Relaxed surfaces of RhHg4 (Im-3m)

Miller indices refer to the conventional cell with roughly a = 6.2 Å. A slab's termination, or an adsorbate's site, needn't be the most stable one. Unless it was free, the lattice is the bulk crystal's, which may come from another functional.

A (110) slab (16 Hg and 4 Rh atoms), relaxed in r2SCAN+rVV10:
20
Lattice="5.3814 0 0 -1.7938 5.0736 0 0 0 31.9156" pbc="T T F"
Hg 3.493 4.939 6.789
Hg 4.396 2.412 9.338
Hg 0.809 4.949 9.338
Rh 3.499 4.949 9.426
Hg 0.804 1.137 11.59
Hg 2.607 3.687 11.59
Rh 1.705 2.411 13.757
Hg 4.396 2.41 13.785
Hg 0.807 4.948 13.785
Hg 0.809 1.145 15.959
Hg 2.603 3.682 15.956
Hg 4.394 2.411 18.131
Hg 0.808 4.946 18.131
Rh 3.499 4.948 18.159
Hg 0.813 1.15 20.325
Hg 2.598 3.674 20.326
Rh 1.706 2.412 22.49
Hg 4.396 2.412 22.578
Hg 0.809 4.949 22.578
Hg 1.699 2.402 25.127

A (110) slab (16 Hg and 4 Rh atoms), relaxed in r2SCAN+rVV10 with the first 10 atoms held:
20
Lattice="5.3814 0 0 -1.7938 5.0736 0 0 0 29.7187" pbc="T T F"
Hg 0.897 1.268 11.564
Hg 2.691 3.805 11.564
Rh 0 0 13.761
Hg 2.691 0 13.761
Hg -0.897 2.537 13.761
Hg 0.897 1.268 15.958
Hg 2.691 3.805 15.958
Hg 2.691 0 18.155
Hg -0.897 2.537 18.155
Rh 1.794 2.537 18.155
Hg 0.818 1.156 7.215
Hg 2.77 3.917 7.215
Rh 1.794 2.537 9.331
Hg 2.691 0 9.448
Hg -0.897 2.537 9.448
Hg 0.897 1.268 20.334
Hg 2.691 3.806 20.334
Rh 0 0 22.476
Hg 2.691 0 22.541
Hg -0.897 2.537 22.541

A (100) slab (20 Hg and 5 Rh atoms), relaxed in r2SCAN+rVV10:
25
Lattice="6.2139 0 0 0 6.2139 0 0 0 29.8748" pbc="T T F"
Hg 1.69 1.185 7.126
Hg 4.524 1.185 7.126
Rh 0 0.088 8.823
Hg 1.534 1.625 10.327
Hg 4.68 1.625 10.327
Hg 1.547 4.741 10.294
Hg 4.667 4.741 10.294
Rh 3.107 3.176 11.81
Hg 1.559 1.62 13.398
Hg 4.655 1.62 13.398
Hg 1.555 4.717 13.391
Hg 4.659 4.717 13.391
Rh 0 0.057 14.937
Hg 1.559 1.62 16.477
Hg 4.655 1.62 16.477
Hg 1.555 4.717 16.484
Hg 4.659 4.717 16.484
Rh 3.107 3.176 18.064
Hg 1.534 1.625 19.548
Hg 4.68 1.625 19.548
Hg 1.547 4.741 19.581
Hg 4.667 4.741 19.581
Rh 0 0.088 21.051
Hg 1.69 1.185 22.749
Hg 4.524 1.185 22.749

A (211) slab (24 Hg and 6 Rh atoms), relaxed in r2SCAN+rVV10:
30
Lattice="5.3814 0 0 0 8.7878 0 0 0 29.5609" pbc="T T F"
Hg 4.349 2.077 7.475
Hg 2.718 8.709 8.433
Rh 5.329 4.359 8.528
Hg 2.645 4.576 8.501
Hg 0.702 6.633 9.675
Hg 0.917 2.271 9.849
Hg 4.452 4.423 11.029
Rh 1.735 8.777 10.964
Hg 4.427 8.776 11.066
Hg 2.607 6.564 12.24
Hg 2.689 2.171 12.298
Hg 0.865 4.389 13.549
Rh 3.551 4.394 13.53
Hg 0.894 8.767 13.51
Hg 4.503 2.204 14.795
Hg 4.466 6.598 14.766
Rh 0.037 0 16.031
Hg 2.722 8.782 16.012
Hg 2.693 4.373 16.051
Hg 0.981 2.17 17.321
Hg 0.898 6.565 17.262
Hg 4.517 0.029 18.532
Hg 4.542 4.382 18.495
Rh 1.853 4.383 18.597
Hg 2.67 6.665 19.712
Hg 2.885 2.239 19.886
Rh 3.64 8.753 21.033
Hg 0.943 0.182 21.06
Hg 0.869 4.315 21.128
Hg 4.62 6.471 22.086

A (310) slab (48 Hg and 12 Rh atoms), relaxed in r2SCAN+rVV10:
60
Lattice="6.2139 0 0 0 19.6501 0 0 0 26.1301" pbc="T T F"
Hg 3.205 14.266 7.063
Rh 0.104 0.188 7.311
Hg 0.105 3.211 7.581
Hg 1.61 17.732 8.139
Hg 4.812 17.733 8.14
Hg 1.739 7.785 8.235
Hg 4.689 7.789 8.235
Rh 0.105 5.813 9.115
Hg 1.698 0.945 9.206
Hg 4.725 0.946 9.206
Hg 1.762 10.717 9.208
Hg 4.665 10.714 9.207
Rh 3.211 15.85 9.181
Hg 1.633 13.859 10.073
Hg 4.79 13.858 10.072
Hg 1.698 3.962 10.161
Hg 4.725 3.962 10.161
Rh 3.212 1.969 11.131
Hg 1.625 6.832 11.115
Hg 4.797 6.832 11.115
Rh 0.105 11.829 11.054
Hg 1.639 16.753 11.113
Hg 4.785 16.752 11.113
Hg 1.654 0.016 12.119
Hg 4.768 0.015 12.118
Hg 1.63 9.846 12.146
Hg 4.793 9.846 12.146
Rh 3.211 7.86 13.01
Hg 1.658 2.948 13.065
Hg 4.765 2.947 13.065
Hg 1.658 12.772 13.065
Hg 4.765 12.773 13.065
Rh 0.104 17.686 13.12
Hg 1.661 5.88 14.012
Hg 4.761 5.879 14.011
Hg 1.686 15.699 13.984
Hg 4.737 15.699 13.984
Rh 0.105 3.926 15
Hg 1.678 8.793 15.017
Hg 4.746 8.792 15.017
Hg 1.69 18.713 15.016
Hg 4.731 18.713 15.015
Rh 3.212 13.716 15.076
Hg 1.618 1.933 15.969
Hg 4.805 1.933 15.969
Hg 1.683 11.688 16.058
Hg 4.74 11.686 16.057
Hg 1.618 4.949 16.925
Hg 4.805 4.95 16.924
Rh 0.105 9.695 16.95
Hg 1.558 14.831 16.923
Hg 4.869 14.829 16.922
Rh 3.212 0.082 17.015
Hg 1.582 17.756 17.895
Hg 4.846 17.76 17.895
Hg 1.706 7.813 17.99
Hg 4.717 7.813 17.991
Hg 3.212 2.684 18.549
Rh 3.211 5.707 18.819
Hg 0.098 11.279 19.067
